Relaxed structures from a DFT study of these cases:
- tricarbonyl(2,3-dimethylbutadiene)ruthenium adsorbed on bare TiN(100)
- the reaction Ru(dmbd)(CO)3 → RuC9H10O3* (in which its C bonds to the surface's N; Ru(dmbd)(CO)3 = tricarbonyl(2,3-dimethylbutadiene)ruthenium) on bare TiN(100)
- the reaction Ru(dmbd)(CO)3 → Ru(CO)3* + dmbd* (Ru(dmbd)(CO)3 = tricarbonyl(2,3-dimethylbutadiene)ruthenium) on bare TiN(100)
- the reaction Ru(dmbd)(CO)3 → Ru(dmbd)(CO)2* + CO* (Ru(dmbd)(CO)3 = tricarbonyl(2,3-dimethylbutadiene)ruthenium) on bare TiN(100)

They can include metastable forms and reference structures, such as a clean host or a free molecule. Learned potentials proposed many of the starting structures, and made any amorphous part.

A slab (C9H10N52O3RuTi52), relaxed in r2SCAN+rVV10 with the first 52 atoms held:
127
Lattice="10.77 0 0 0 10.77 0 0 0 27.5" pbc="T T F"
N 0 0 6
Ti 2.071 0.414 6
N 4.142 0.828 6
Ti 6.214 1.243 6
N 8.285 1.657 6
Ti 10.356 2.071 6
N 1.657 2.485 6
Ti 3.728 2.9 6
N 5.799 3.314 6
Ti 7.87 3.728 6
N 9.942 4.142 6
Ti 1.243 4.557 6
N 3.314 4.971 6
Ti 5.385 5.385 6
N 7.456 5.799 6
Ti 9.527 6.214 6
N 0.828 6.628 6
Ti 2.9 7.042 6
N 4.971 7.456 6
Ti 7.042 7.87 6
N 9.113 8.285 6
Ti 0.414 8.699 6
N 2.485 9.113 6
Ti 4.557 9.527 6
N 6.628 9.942 6
Ti 8.699 10.356 6
Ti 0 0 8.112
N 2.071 0.414 8.112
Ti 4.142 0.828 8.112
N 6.214 1.243 8.112
Ti 8.285 1.657 8.112
N 10.356 2.071 8.112
Ti 1.657 2.485 8.112
N 3.728 2.9 8.112
Ti 5.799 3.314 8.112
N 7.87 3.728 8.112
Ti 9.942 4.142 8.112
N 1.243 4.557 8.112
Ti 3.314 4.971 8.112
N 5.385 5.385 8.112
Ti 7.456 5.799 8.112
N 9.527 6.214 8.112
Ti 0.828 6.628 8.112
N 2.9 7.042 8.112
Ti 4.971 7.456 8.112
N 7.042 7.87 8.112
Ti 9.113 8.285 8.112
N 0.414 8.699 8.112
Ti 2.485 9.113 8.112
N 4.557 9.527 8.112
Ti 6.628 9.942 8.112
N 8.699 10.356 8.112
Ti 2.072 0.404 10.235
N 4.143 0.827 10.241
Ti 6.216 1.243 10.227
N 8.286 1.655 10.238
Ti 10.357 2.068 10.231
N 1.658 2.483 10.239
Ti 3.727 2.897 10.226
N 5.799 3.314 10.241
Ti 7.871 3.729 10.225
N 9.942 4.145 10.239
Ti 1.243 4.558 10.226
N 3.313 4.973 10.242
Ti 5.384 5.385 10.226
N 7.455 5.8 10.241
Ti 9.525 6.226 10.233
N 0.828 6.629 10.242
Ti 2.895 7.052 10.232
N 4.971 7.456 10.242
Ti 7.048 7.873 10.228
N 9.114 8.285 10.241
Ti 0.415 8.7 10.243
N 2.484 9.112 10.241
Ti 4.549 9.525 10.229
N 6.627 9.941 10.241
Ti 8.704 10.346 10.234
N 0.001 10.768 10.242
Ti 4.145 0.829 12.234
Ti 8.281 1.657 12.234
Ti 1.661 2.487 12.235
Ti 5.799 3.314 12.236
Ti 9.94 4.15 12.229
Ti 3.314 4.972 12.236
Ti 7.454 5.797 12.235
Ti 0.829 6.627 12.235
Ti 4.972 7.454 12.235
Ti 6.626 9.941 12.233
Ti 0.001 10.767 12.238
Ti 9.101 8.282 12.277
Ti 2.498 9.114 12.277
N 2.072 0.422 12.385
N 6.214 1.243 12.396
N 10.356 2.073 12.383
N 3.729 2.9 12.397
N 7.87 3.728 12.395
N 1.242 4.556 12.394
N 5.384 5.383 12.392
N 9.527 6.205 12.388
N 2.903 7.034 12.387
N 7.033 7.867 12.379
N 0.415 8.696 12.383
N 4.565 9.529 12.38
N 8.696 10.363 12.384
H 9.353 1.949 14.641
H 0.559 2.351 14.643
O 9.059 8.368 14.693
O 2.504 9.21 14.693
C 9.741 9.039 15.342
C 1.616 9.567 15.342
H 8.014 1.089 15.437
H 2.128 2.061 15.431
C 8.864 1.755 15.599
C 1.089 2.353 15.599
H 8.469 2.707 15.968
H 1.095 3.382 15.972
Ru 0.153 10.009 16.467
C 9.809 1.176 16.608
C 0.439 1.456 16.608
H 2.297 0.886 17.526
H 8.313 10.707 17.527
C 9.34 0.271 17.619
C 1.22 0.799 17.618
C 0.421 8.658 17.79
H 9.683 0.372 18.641
H 0.865 0.762 18.64
O 0.576 7.879 18.614

A slab (C9H10N52O3RuTi52), relaxed in r2SCAN+rVV10 with the first 52 atoms held:
127
Lattice="10.77 0 0 0 10.77 0 0 0 27.5" pbc="T T F"
N 0 0 6
Ti 2.071 0.414 6
N 4.142 0.828 6
Ti 6.214 1.243 6
N 8.285 1.657 6
Ti 10.356 2.071 6
N 1.657 2.485 6
Ti 3.728 2.9 6
N 5.799 3.314 6
Ti 7.87 3.728 6
N 9.942 4.142 6
Ti 1.243 4.557 6
N 3.314 4.971 6
Ti 5.385 5.385 6
N 7.456 5.799 6
Ti 9.527 6.214 6
N 0.828 6.628 6
Ti 2.9 7.042 6
N 4.971 7.456 6
Ti 7.042 7.87 6
N 9.113 8.285 6
Ti 0.414 8.699 6
N 2.485 9.113 6
Ti 4.557 9.527 6
N 6.628 9.942 6
Ti 8.699 10.356 6
Ti 0 0 8.112
N 2.071 0.414 8.112
Ti 4.142 0.828 8.112
N 6.214 1.243 8.112
Ti 8.285 1.657 8.112
N 10.356 2.071 8.112
Ti 1.657 2.485 8.112
N 3.728 2.9 8.112
Ti 5.799 3.314 8.112
N 7.87 3.728 8.112
Ti 9.942 4.142 8.112
N 1.243 4.557 8.112
Ti 3.314 4.971 8.112
N 5.385 5.385 8.112
Ti 7.456 5.799 8.112
N 9.527 6.214 8.112
Ti 0.828 6.628 8.112
N 2.9 7.042 8.112
Ti 4.971 7.456 8.112
N 7.042 7.87 8.112
Ti 9.113 8.285 8.112
N 0.414 8.699 8.112
Ti 2.485 9.113 8.112
N 4.557 9.527 8.112
Ti 6.628 9.942 8.112
N 8.699 10.356 8.112
N 10.767 0.001 10.244
Ti 2.096 0.412 10.228
N 4.149 0.826 10.245
Ti 6.224 1.209 10.245
Ti 10.356 2.064 10.224
N 1.662 2.483 10.24
Ti 3.74 2.878 10.235
N 5.805 3.306 10.242
Ti 7.872 3.718 10.223
N 9.942 4.145 10.239
Ti 1.244 4.556 10.226
N 3.315 4.967 10.239
Ti 5.385 5.384 10.219
N 7.453 5.805 10.242
Ti 9.519 6.231 10.231
N 0.822 6.63 10.239
Ti 2.889 7.046 10.219
N 4.969 7.457 10.242
Ti 7.044 7.911 10.229
N 9.107 8.29 10.244
Ti 0.382 8.701 10.233
N 2.486 9.113 10.242
Ti 4.594 9.544 10.226
Ti 8.66 10.353 10.243
N 8.289 1.658 10.252
N 6.628 9.943 10.289
Ti 0.014 0.003 12.231
Ti 1.666 2.485 12.234
Ti 5.794 3.325 12.232
Ti 9.95 4.147 12.23
Ti 3.307 4.969 12.231
Ti 7.46 5.79 12.228
Ti 0.82 6.631 12.235
Ti 4.964 7.446 12.225
Ti 2.475 9.105 12.228
Ti 4.149 0.813 12.333
N 6.246 1.289 12.322
Ti 8.302 1.679 12.287
N 7.005 7.829 12.317
Ti 9.093 8.289 12.33
N 4.528 9.476 12.315
N 8.731 10.402 12.322
N 2.069 0.409 12.369
N 10.375 2.081 12.367
N 3.732 2.906 12.378
N 7.874 3.746 12.368
N 1.244 4.557 12.387
N 5.38 5.38 12.387
N 9.523 6.208 12.37
N 2.89 7.035 12.387
N 0.417 8.702 12.376
Ti 6.614 9.933 12.711
C 5.41 0.03 14.434
O 4.343 0.623 14.455
O 8.853 8.389 14.46
C 7.899 9.146 14.454
O 8.399 1.827 14.781
C 7.813 0.948 15.284
H 5.804 6.808 15.581
H 4.044 7.97 15.581
Ru 6.788 10.179 15.631
H 7.483 6.7 16.132
H 3.306 9.5 16.08
C 6.471 6.977 16.43
C 3.937 8.673 16.409
C 6.445 8.394 16.924
C 5.252 9.193 16.912
H 4.543 0.43 17.175
H 6.164 6.296 17.23
H 3.408 8.155 17.216
H 8.567 8.505 17.215
C 5.39 10.545 17.347
C 7.637 9.04 17.368
H 5.999 0.024 18.206
H 7.625 9.706 18.22

A slab (C9H10N52O3RuTi52), relaxed in r2SCAN+rVV10 with the first 52 atoms held:
127
Lattice="10.77 0 0 0 10.77 0 0 0 27.5" pbc="T T F"
N 0 0 6
Ti 2.071 0.414 6
N 4.142 0.828 6
Ti 6.214 1.243 6
N 8.285 1.657 6
Ti 10.356 2.071 6
N 1.657 2.485 6
Ti 3.728 2.9 6
N 5.799 3.314 6
Ti 7.87 3.728 6
N 9.942 4.142 6
Ti 1.243 4.557 6
N 3.314 4.971 6
Ti 5.385 5.385 6
N 7.456 5.799 6
Ti 9.527 6.214 6
N 0.828 6.628 6
Ti 2.9 7.042 6
N 4.971 7.456 6
Ti 7.042 7.87 6
N 9.113 8.285 6
Ti 0.414 8.699 6
N 2.485 9.113 6
Ti 4.557 9.527 6
N 6.628 9.942 6
Ti 8.699 10.356 6
Ti 0 0 8.112
N 2.071 0.414 8.112
Ti 4.142 0.828 8.112
N 6.214 1.243 8.112
Ti 8.285 1.657 8.112
N 10.356 2.071 8.112
Ti 1.657 2.485 8.112
N 3.728 2.9 8.112
Ti 5.799 3.314 8.112
N 7.87 3.728 8.112
Ti 9.942 4.142 8.112
N 1.243 4.557 8.112
Ti 3.314 4.971 8.112
N 5.385 5.385 8.112
Ti 7.456 5.799 8.112
N 9.527 6.214 8.112
Ti 0.828 6.628 8.112
N 2.9 7.042 8.112
Ti 4.971 7.456 8.112
N 7.042 7.87 8.112
Ti 9.113 8.285 8.112
N 0.414 8.699 8.112
Ti 2.485 9.113 8.112
N 4.557 9.527 8.112
Ti 6.628 9.942 8.112
N 8.699 10.356 8.112
Ti 2.032 0.416 10.235
N 4.134 0.825 10.244
Ti 6.214 1.243 10.221
N 8.286 1.659 10.242
Ti 10.372 2.031 10.229
N 1.655 2.481 10.245
Ti 3.708 2.891 10.235
N 5.796 3.314 10.24
Ti 7.876 3.737 10.221
N 9.942 4.141 10.244
Ti 1.24 4.529 10.232
N 3.311 4.965 10.241
Ti 5.385 5.386 10.227
N 7.458 5.805 10.241
Ti 9.529 6.242 10.231
N 0.828 6.63 10.244
Ti 2.895 7.033 10.221
N 4.973 7.457 10.24
Ti 7.06 7.879 10.236
N 9.116 8.289 10.245
Ti 0.399 8.739 10.23
N 2.484 9.111 10.244
Ti 4.556 9.527 10.22
N 6.636 9.945 10.243
Ti 8.738 10.354 10.233
N 0 0 10.28
Ti 4.152 0.832 12.234
Ti 8.281 1.662 12.226
Ti 5.799 3.318 12.232
Ti 9.935 4.154 12.23
Ti 3.312 4.963 12.237
Ti 7.458 5.807 12.237
Ti 0.834 6.617 12.231
Ti 4.971 7.452 12.234
Ti 2.495 9.107 12.23
Ti 6.618 9.94 12.233
N 2.106 0.38 12.327
N 10.312 2.092 12.319
Ti 1.644 2.474 12.334
Ti 9.12 8.296 12.334
N 0.461 8.676 12.322
N 8.665 10.389 12.321
N 6.208 1.247 12.385
N 3.735 2.896 12.376
N 7.865 3.737 12.383
N 1.238 4.56 12.374
N 5.385 5.385 12.387
N 9.531 6.21 12.373
N 2.905 7.034 12.382
N 7.036 7.875 12.378
N 4.563 9.524 12.384
Ti 10.769 10.766 12.747
C 0.823 1.238 14.501
O 1.479 2.265 14.459
O 9.274 8.514 14.455
C 9.967 9.518 14.487
H 7.303 0.925 15.039
H 8.422 2.686 15.021
H 9.908 3.469 15.583
H 7.276 10.007 15.581
Ru 10.719 0.029 15.697
C 7.411 0.272 15.907
C 9.041 2.884 15.898
C 1.499 9.812 16.202
O 2.439 9.216 16.49
C 8.728 0.421 16.611
H 6.592 0.504 16.595
C 9.488 1.64 16.609
H 8.454 3.512 16.576
H 0.628 2.459 17.144
H 8.84 9.116 17.143
C 10.743 1.607 17.287
C 9.315 10.081 17.287
H 0.077 1.107 18.241
H 9.812 10.208 18.239

A slab (C9H10N52O3RuTi52), relaxed in r2SCAN+rVV10 with the first 52 atoms held:
127
Lattice="10.77 0 0 0 10.77 0 0 0 27.5" pbc="T T F"
N 0 0 6
Ti 2.071 0.414 6
N 4.142 0.828 6
Ti 6.214 1.243 6
N 8.285 1.657 6
Ti 10.356 2.071 6
N 1.657 2.485 6
Ti 3.728 2.9 6
N 5.799 3.314 6
Ti 7.87 3.728 6
N 9.942 4.142 6
Ti 1.243 4.557 6
N 3.314 4.971 6
Ti 5.385 5.385 6
N 7.456 5.799 6
Ti 9.527 6.214 6
N 0.828 6.628 6
Ti 2.9 7.042 6
N 4.971 7.456 6
Ti 7.042 7.87 6
N 9.113 8.285 6
Ti 0.414 8.699 6
N 2.485 9.113 6
Ti 4.557 9.527 6
N 6.628 9.942 6
Ti 8.699 10.356 6
Ti 0 0 8.112
N 2.071 0.414 8.112
Ti 4.142 0.828 8.112
N 6.214 1.243 8.112
Ti 8.285 1.657 8.112
N 10.356 2.071 8.112
Ti 1.657 2.485 8.112
N 3.728 2.9 8.112
Ti 5.799 3.314 8.112
N 7.87 3.728 8.112
Ti 9.942 4.142 8.112
N 1.243 4.557 8.112
Ti 3.314 4.971 8.112
N 5.385 5.385 8.112
Ti 7.456 5.799 8.112
N 9.527 6.214 8.112
Ti 0.828 6.628 8.112
N 2.9 7.042 8.112
Ti 4.971 7.456 8.112
N 7.042 7.87 8.112
Ti 9.113 8.285 8.112
N 0.414 8.699 8.112
Ti 2.485 9.113 8.112
N 4.557 9.527 8.112
Ti 6.628 9.942 8.112
N 8.699 10.356 8.112
Ti 2.051 0.403 10.233
N 4.137 0.826 10.237
Ti 6.214 1.249 10.219
N 8.284 1.658 10.238
Ti 10.356 2.049 10.227
N 1.654 2.482 10.239
Ti 3.726 2.897 10.223
N 5.8 3.317 10.237
Ti 7.87 3.754 10.226
N 9.94 4.145 10.245
Ti 1.235 4.559 10.222
N 3.315 4.97 10.238
Ti 5.398 5.389 10.229
N 7.46 5.804 10.241
Ti 2.888 7.039 10.225
N 4.977 7.458 10.243
Ti 7.077 7.866 10.24
Ti 0.383 8.686 10.248
N 2.48 9.107 10.239
Ti 4.558 9.526 10.216
N 6.629 9.94 10.245
Ti 8.711 10.323 10.228
Ti 9.524 6.246 10.251
N 0.826 6.624 10.253
N 9.115 8.286 10.288
N 10.766 10.761 10.252
Ti 4.134 0.83 12.231
Ti 8.279 1.662 12.223
Ti 1.657 2.486 12.235
Ti 5.799 3.314 12.231
Ti 9.94 4.128 12.232
Ti 3.321 4.964 12.23
Ti 4.965 7.453 12.231
Ti 2.492 9.11 12.23
Ti 6.605 9.946 12.231
Ti 0.011 0.029 12.345
Ti 7.449 5.798 12.298
N 9.543 6.188 12.349
Ti 0.852 6.597 12.292
N 0.476 8.665 12.309
N 8.638 10.406 12.297
N 2.078 0.413 12.386
N 6.204 1.248 12.385
N 10.352 2.075 12.383
N 3.729 2.897 12.384
N 7.869 3.722 12.368
N 1.249 4.54 12.374
N 5.374 5.383 12.367
N 2.916 7.036 12.367
N 7.019 7.885 12.356
N 4.554 9.528 12.385
Ti 9.134 8.339 12.563
C 9.837 9.384 14.278
O 10.496 10.415 14.422
O 7.448 5.868 14.539
O 0.939 6.606 14.718
C 8.155 6.744 14.898
C 0.054 7.168 15.239
Ru 9.226 8.024 15.698
H 7.003 9.938 15.672
H 8.562 0.897 15.989
C 7.503 9.268 16.366
H 10.132 0.604 16.73
C 9.062 0.455 16.851
H 6.832 8.605 16.9
C 8.679 9.785 17.005
H 8.736 1.005 17.741
C 9.468 8.864 17.748
C 8.975 7.512 17.812
H 0.561 9.971 17.797
H 7.925 7.332 18.013
H 9.64 6.775 18.247
C 10.763 9.257 18.393
H 0.614 8.377 18.561
H 10.572 9.715 19.37

A slab (C9H10N52O3RuTi52), relaxed in r2SCAN+rVV10 with the first 52 atoms held:
127
Lattice="10.77 0 0 0 10.77 0 0 0 27.5" pbc="T T F"
N 0 0 6
Ti 2.071 0.414 6
N 4.142 0.828 6
Ti 6.214 1.243 6
N 8.285 1.657 6
Ti 10.356 2.071 6
N 1.657 2.485 6
Ti 3.728 2.9 6
N 5.799 3.314 6
Ti 7.87 3.728 6
N 9.942 4.142 6
Ti 1.243 4.557 6
N 3.314 4.971 6
Ti 5.385 5.385 6
N 7.456 5.799 6
Ti 9.527 6.214 6
N 0.828 6.628 6
Ti 2.9 7.042 6
N 4.971 7.456 6
Ti 7.042 7.87 6
N 9.113 8.285 6
Ti 0.414 8.699 6
N 2.485 9.113 6
Ti 4.557 9.527 6
N 6.628 9.942 6
Ti 8.699 10.356 6
Ti 0 0 8.112
N 2.071 0.414 8.112
Ti 4.142 0.828 8.112
N 6.214 1.243 8.112
Ti 8.285 1.657 8.112
N 10.356 2.071 8.112
Ti 1.657 2.485 8.112
N 3.728 2.9 8.112
Ti 5.799 3.314 8.112
N 7.87 3.728 8.112
Ti 9.942 4.142 8.112
N 1.243 4.557 8.112
Ti 3.314 4.971 8.112
N 5.385 5.385 8.112
Ti 7.456 5.799 8.112
N 9.527 6.214 8.112
Ti 0.828 6.628 8.112
N 2.9 7.042 8.112
Ti 4.971 7.456 8.112
N 7.042 7.87 8.112
Ti 9.113 8.285 8.112
N 0.414 8.699 8.112
Ti 2.485 9.113 8.112
N 4.557 9.527 8.112
Ti 6.628 9.942 8.112
N 8.699 10.356 8.112
Ti 2.065 0.395 10.234
N 4.137 0.829 10.236
Ti 6.211 1.247 10.214
N 8.286 1.656 10.236
Ti 10.361 2.063 10.231
N 1.655 2.491 10.24
Ti 3.724 2.907 10.218
N 5.798 3.315 10.233
Ti 7.869 3.736 10.211
N 9.945 4.148 10.247
Ti 1.248 4.592 10.249
N 3.314 4.971 10.237
Ti 5.37 5.379 10.217
N 7.458 5.802 10.238
Ti 9.55 6.243 10.238
Ti 2.877 7.035 10.229
N 4.971 7.454 10.233
Ti 7.06 7.873 10.213
Ti 0.415 8.679 10.191
Ti 4.534 9.523 10.233
N 6.62 9.942 10.236
Ti 8.712 10.339 10.224
N 0.002 10.759 10.249
N 0.83 6.636 10.261
N 9.118 8.289 10.266
N 2.475 9.104 10.252
Ti 10.758 0.102 12.249
Ti 4.137 0.844 12.228
Ti 8.266 1.663 12.225
Ti 1.666 2.509 12.233
Ti 5.804 3.314 12.228
Ti 9.924 4.121 12.24
Ti 7.457 5.776 12.23
Ti 4.996 7.448 12.219
Ti 6.597 9.967 12.229
Ti 3.353 4.954 12.289
N 9.521 6.196 12.338
N 2.932 7.045 12.302
Ti 2.573 9.112 12.282
N 8.682 10.382 12.344
N 2.072 0.424 12.38
N 6.209 1.25 12.382
N 10.349 2.076 12.404
N 3.738 2.892 12.37
N 7.865 3.728 12.379
N 1.242 4.534 12.379
N 5.4 5.381 12.366
Ti 0.879 6.531 12.37
N 7.022 7.872 12.392
Ti 8.955 8.286 12.358
N 4.564 9.533 12.394
N 0.472 8.758 12.731
C 0.046 8.206 13.925
O 9.564 8.391 14.252
H 2.799 9.685 14.545
O 3.217 5.11 14.563
C 2.381 5.912 14.793
H 0.936 0.186 14.861
Ru 1.216 7.231 15.36
C 2.605 8.978 15.357
C 10.539 6.051 15.654
O 9.674 5.3 15.776
H 3.526 8.675 15.845
H 10.325 10.333 15.794
C 0.625 10.539 15.823
C 1.445 9.322 16.146
H 0.801 0.545 16.575
C 1.104 8.452 17.213
C 1.973 7.326 17.422
H 3.048 7.466 17.396
H 9.799 9.026 17.446
C 10.636 8.654 18.036
H 1.641 6.586 18.14
H 10.337 7.717 18.506
H 0.061 9.376 18.836

A slab (C9H10N52O3RuTi52), relaxed in r2SCAN+rVV10 with the first 52 atoms held:
127
Lattice="10.77 0 0 0 10.77 0 0 0 27.5" pbc="T T F"
N 0 0 6
Ti 2.071 0.414 6
N 4.142 0.828 6
Ti 6.214 1.243 6
N 8.285 1.657 6
Ti 10.356 2.071 6
N 1.657 2.485 6
Ti 3.728 2.9 6
N 5.799 3.314 6
Ti 7.87 3.728 6
N 9.942 4.142 6
Ti 1.243 4.557 6
N 3.314 4.971 6
Ti 5.385 5.385 6
N 7.456 5.799 6
Ti 9.527 6.214 6
N 0.828 6.628 6
Ti 2.9 7.042 6
N 4.971 7.456 6
Ti 7.042 7.87 6
N 9.113 8.285 6
Ti 0.414 8.699 6
N 2.485 9.113 6
Ti 4.557 9.527 6
N 6.628 9.942 6
Ti 8.699 10.356 6
Ti 0 0 8.112
N 2.071 0.414 8.112
Ti 4.142 0.828 8.112
N 6.214 1.243 8.112
Ti 8.285 1.657 8.112
N 10.356 2.071 8.112
Ti 1.657 2.485 8.112
N 3.728 2.9 8.112
Ti 5.799 3.314 8.112
N 7.87 3.728 8.112
Ti 9.942 4.142 8.112
N 1.243 4.557 8.112
Ti 3.314 4.971 8.112
N 5.385 5.385 8.112
Ti 7.456 5.799 8.112
N 9.527 6.214 8.112
Ti 0.828 6.628 8.112
N 2.9 7.042 8.112
Ti 4.971 7.456 8.112
N 7.042 7.87 8.112
Ti 9.113 8.285 8.112
N 0.414 8.699 8.112
Ti 2.485 9.113 8.112
N 4.557 9.527 8.112
Ti 6.628 9.942 8.112
N 8.699 10.356 8.112
Ti 2.05 0.405 10.232
N 4.137 0.83 10.238
Ti 6.214 1.246 10.217
N 8.285 1.659 10.24
Ti 10.355 2.079 10.221
N 1.657 2.489 10.243
Ti 3.726 2.908 10.222
N 5.799 3.313 10.236
Ti 7.875 3.727 10.221
N 9.941 4.141 10.244
Ti 1.24 4.571 10.244
N 3.312 4.969 10.244
Ti 5.372 5.376 10.216
N 7.454 5.797 10.232
Ti 9.544 6.212 10.222
N 0.827 6.631 10.243
Ti 2.884 7.034 10.222
N 4.973 7.454 10.23
Ti 7.052 7.872 10.223
N 9.111 8.284 10.241
N 2.49 9.111 10.242
Ti 4.55 9.527 10.226
N 6.632 9.943 10.236
Ti 8.725 10.361 10.232
N 0.002 0.003 10.286
Ti 0.416 8.693 10.263
Ti 4.147 0.845 12.23
Ti 8.256 1.659 12.236
Ti 1.676 2.516 12.239
Ti 5.796 3.313 12.232
Ti 7.443 5.775 12.219
Ti 5.002 7.444 12.221
Ti 9 8.25 12.248
Ti 2.608 9.111 12.249
Ti 6.609 9.953 12.23
Ti 9.918 4.126 12.286
Ti 3.341 4.976 12.288
N 9.503 6.218 12.308
Ti 0.843 6.512 12.283
N 2.921 7.053 12.308
Ti 10.749 0.148 12.369
N 2.086 0.414 12.358
N 6.212 1.247 12.387
N 10.348 2.079 12.416
N 3.735 2.894 12.386
N 7.854 3.728 12.376
N 1.252 4.533 12.382
N 5.392 5.383 12.376
N 7.039 7.866 12.397
N 0.428 8.639 12.448
N 4.564 9.531 12.4
N 8.687 10.352 12.36
C 0.395 8.802 13.827
O 0.153 10.018 14.212
O 9.946 4.627 14.683
O 3.123 5.422 14.689
C 10.487 5.657 14.836
C 2.226 6.164 14.845
Ru 0.714 7.182 15.258
H 8.847 7.884 16.314
H 10.056 9.253 16.286
H 1.211 9.641 16.303
C 9.881 8.195 16.426
C 1.779 8.731 16.448
H 2.854 8.845 16.353
C 10.688 7.414 17.309
C 1.323 7.697 17.321
H 9.141 5.99 17.698
H 3.292 6.976 17.737
C 10.086 6.316 18.134
H 10.736 5.448 18.231
C 2.289 6.914 18.159
H 2.021 5.862 18.252
H 9.871 6.688 19.141
H 2.33 7.34 19.167

A slab (C9H10N52O3RuTi52), relaxed in r2SCAN+rVV10 with the first 52 atoms held:
127
Lattice="10.77 0 0 0 10.77 0 0 0 27.5" pbc="T T F"
N 0 0 6
Ti 2.071 0.414 6
N 4.142 0.828 6
Ti 6.214 1.243 6
N 8.285 1.657 6
Ti 10.356 2.071 6
N 1.657 2.485 6
Ti 3.728 2.9 6
N 5.799 3.314 6
Ti 7.87 3.728 6
N 9.942 4.142 6
Ti 1.243 4.557 6
N 3.314 4.971 6
Ti 5.385 5.385 6
N 7.456 5.799 6
Ti 9.527 6.214 6
N 0.828 6.628 6
Ti 2.9 7.042 6
N 4.971 7.456 6
Ti 7.042 7.87 6
N 9.113 8.285 6
Ti 0.414 8.699 6
N 2.485 9.113 6
Ti 4.557 9.527 6
N 6.628 9.942 6
Ti 8.699 10.356 6
Ti 0 0 8.112
N 2.071 0.414 8.112
Ti 4.142 0.828 8.112
N 6.214 1.243 8.112
Ti 8.285 1.657 8.112
N 10.356 2.071 8.112
Ti 1.657 2.485 8.112
N 3.728 2.9 8.112
Ti 5.799 3.314 8.112
N 7.87 3.728 8.112
Ti 9.942 4.142 8.112
N 1.243 4.557 8.112
Ti 3.314 4.971 8.112
N 5.385 5.385 8.112
Ti 7.456 5.799 8.112
N 9.527 6.214 8.112
Ti 0.828 6.628 8.112
N 2.9 7.042 8.112
Ti 4.971 7.456 8.112
N 7.042 7.87 8.112
Ti 9.113 8.285 8.112
N 0.414 8.699 8.112
Ti 2.485 9.113 8.112
N 4.557 9.527 8.112
Ti 6.628 9.942 8.112
N 8.699 10.356 8.112
Ti 2.069 0.413 10.221
N 4.145 0.829 10.242
Ti 6.23 1.232 10.223
Ti 10.344 2.06 10.232
N 1.656 2.484 10.24
Ti 3.737 2.908 10.223
Ti 7.866 3.717 10.239
N 9.941 4.139 10.242
Ti 1.242 4.555 10.214
Ti 5.389 5.389 10.217
Ti 9.521 6.213 10.214
N 0.828 6.629 10.24
Ti 2.909 7.037 10.227
Ti 7.036 7.878 10.243
N 9.111 8.286 10.239
Ti 0.409 8.704 10.228
N 2.488 9.113 10.243
Ti 4.572 9.527 10.229
Ti 8.684 10.366 10.245
N 10.767 10.769 10.235
N 8.284 1.657 10.251
N 5.802 3.313 10.263
N 3.316 4.971 10.264
N 7.457 5.799 10.265
N 4.973 7.457 10.268
N 6.628 9.942 10.251
Ti 0.009 0 12.241
Ti 4.133 0.824 12.234
Ti 1.661 2.481 12.233
Ti 9.949 4.142 12.236
N 5.386 5.387 12.232
Ti 0.821 6.63 12.235
Ti 9.111 8.281 12.241
Ti 2.486 9.109 12.239
Ti 8.295 1.656 12.32
N 3.715 2.883 12.333
Ti 5.803 3.273 12.301
N 7.89 3.725 12.337
Ti 3.272 4.966 12.308
Ti 7.498 5.798 12.312
N 2.88 7.049 12.344
Ti 4.971 7.491 12.314
Ti 6.631 9.954 12.322
N 8.724 10.342 12.334
N 2.072 0.416 12.384
N 6.209 1.252 12.37
N 10.364 2.072 12.379
N 1.248 4.556 12.393
N 9.528 6.212 12.386
N 7.053 7.885 12.351
N 0.419 8.696 12.387
N 4.542 9.521 12.38
Ru 5.415 5.36 14.28
H 10.414 10.381 14.604
H 9.189 8.676 14.657
H 5.771 0.418 14.95
C 8.523 0.607 15.041
C 8.047 1.874 14.96
H 6.989 2.098 14.966
C 4.738 3.772 15.038
C 6.298 10.243 14.959
C 7.65 10.177 15.046
H 10.551 1.317 15.126
H 8.715 2.719 15.075
C 7.144 5.404 15.052
C 4.464 6.797 15.072
H 7.59 8.031 15.121
H 5.701 9.348 15.083
C 9.993 0.391 15.256
C 8.297 8.842 15.28
O 4.346 2.798 15.541
O 8.148 5.341 15.64
O 3.852 7.615 15.631
H 10.18 0.022 16.269
H 8.668 8.772 16.307
